Relaxed structures: In0.75Al0.25As0.875Sb0.125/AlAs0.125Sb0.875 on In0.875Ga0.125As(001)

Each layer is strained to the substrate's lattice, and an alloy is one quasirandom cell.

Bulk In0.75Al0.25As0.875Sb0.125, strained in its (001) plane (4 Al, 14 As, 12 In and 2 Sb atoms), relaxed in r2SCAN+rVV10:
32
Lattice="8.5305 0 0 0 8.5305 0 0 0 12.0694" pbc="T T T"
In 0.106 4.278 0.606
In 4.166 4.29 0.648
In 0.015 8.525 0.701
Al 4.24 8.516 0.728
As 6.297 0.018 2.141
As 2.226 0.018 2.17
Sb 6.411 4.254 2.236
As 2.125 4.24 2.261
In 2.109 6.418 3.707
In 2.178 2.104 3.803
In 6.432 6.515 3.784
In 6.337 2.025 3.884
As 0.022 2.108 5.312
As 0.025 6.422 5.284
As 4.225 2.116 5.511
Sb 4.25 6.404 5.468
In 0.021 4.277 6.823
In 0.039 8.517 6.843
Al 4.237 0.077 6.918
Al 4.248 4.18 6.912
As 6.318 0.016 8.237
As 6.308 4.247 8.268
As 2.224 8.441 8.327
As 2.229 4.348 8.355
In 2.174 2.102 9.779
In 6.354 2.115 9.807
Al 2.186 6.429 9.766
In 6.343 6.414 9.782
As 0.111 6.424 11.139
As 0.013 2.112 11.231
As 4.149 6.519 11.291
As 4.248 2.018 11.384

A superlattice of the two layers (29 Al, 24 As, 19 In and 24 Sb atoms), relaxed in r2SCAN:
96
Lattice="8.5305 0 0 0 8.5305 0 0 0 36.6047" pbc="T T T"
In 4.153 4.161 0.528
In 0.136 4.219 0.638
Al 4.255 0.111 0.696
In 8.517 0.055 0.796
As 2.253 0.063 2.166
As 6.259 0.088 2.179
As 2.179 4.216 2.241
Sb 6.377 4.213 2.182
In 2.148 6.422 3.663
In 6.396 6.5 3.722
In 2.188 2.116 3.827
In 6.328 2.065 3.934
As 0.021 6.425 5.208
As 0.029 2.12 5.325
As 4.218 2.127 5.542
Sb 4.255 6.405 5.461
In 0.026 4.306 6.803
In 0.041 8.5 6.816
Al 4.238 0.075 6.918
Al 4.245 4.191 6.919
As 6.321 0.013 8.223
As 6.312 4.255 8.253
As 2.228 4.36 8.348
As 2.223 8.439 8.32
In 2.18 2.11 9.77
In 6.348 2.118 9.788
Al 2.19 6.427 9.761
In 6.336 6.415 9.767
As 0.107 6.419 11.105
As 0.008 2.122 11.204
As 4.151 6.512 11.289
As 4.253 2.03 11.391
In 0.086 4.285 12.649
In 0.016 8.52 12.715
In 4.183 4.299 12.754
Al 4.24 8.51 12.788
As 2.201 0.002 14.2
As 6.323 8.522 14.171
As 2.093 4.252 14.311
Sb 6.441 4.281 14.349
In 2.13 2.093 15.81
In 2.054 6.424 15.768
In 6.392 1.983 15.906
In 6.495 6.56 15.903
As 0.035 2.07 17.425
As 4.225 2.072 17.426
Sb 4.228 6.435 17.471
As 0.057 6.459 17.5
Al 0.012 4.232 18.704
Al 4.262 4.134 18.774
Al 0.123 0.037 18.865
Al 4.137 0.109 18.92
Sb 6.399 0.046 20.314
Sb 2.126 4.225 20.309
Sb 6.41 4.21 20.296
As 2.127 0.059 20.363
Al 2.139 6.499 21.715
Al 6.393 6.393 21.788
Al 2.201 2.05 21.861
Al 6.311 2.126 21.936
As 4.24 2.117 23.328
Sb 0.019 6.409 23.313
Sb 4.246 6.404 23.318
Sb 0.01 2.12 23.373
Al 4.262 0.098 24.795
Al 4.249 4.159 24.777
Al 0.011 4.276 24.885
Al 8.528 8.517 24.906
Sb 2.157 0.008 26.412
Sb 6.369 0.009 26.412
Sb 2.159 4.251 26.405
Sb 6.37 4.253 26.405
Al 2.132 2.135 27.976
Al 6.4 2.123 27.994
Al 2.148 6.39 27.96
Al 6.382 6.405 27.978
Sb 4.254 2.116 29.54
Sb 4.253 6.409 29.539
Sb 0.014 2.125 29.551
Sb 0.013 6.401 29.552
Al 0.102 0.012 31.146
Al 0.004 4.249 31.125
Al 4.26 4.266 31.065
Al 4.176 8.524 31.121
As 2.158 0.015 32.561
Sb 6.386 0.006 32.599
Sb 6.36 4.238 32.663
Sb 2.168 4.25 32.665
Al 2.153 6.55 34.032
Al 2.255 1.978 34.097
Al 6.253 2.089 34.226
Al 6.383 6.415 34.164
Sb 0.029 2.075 35.525
As 4.213 1.972 35.642
Sb 0.044 6.454 35.619
Sb 4.225 6.536 35.674
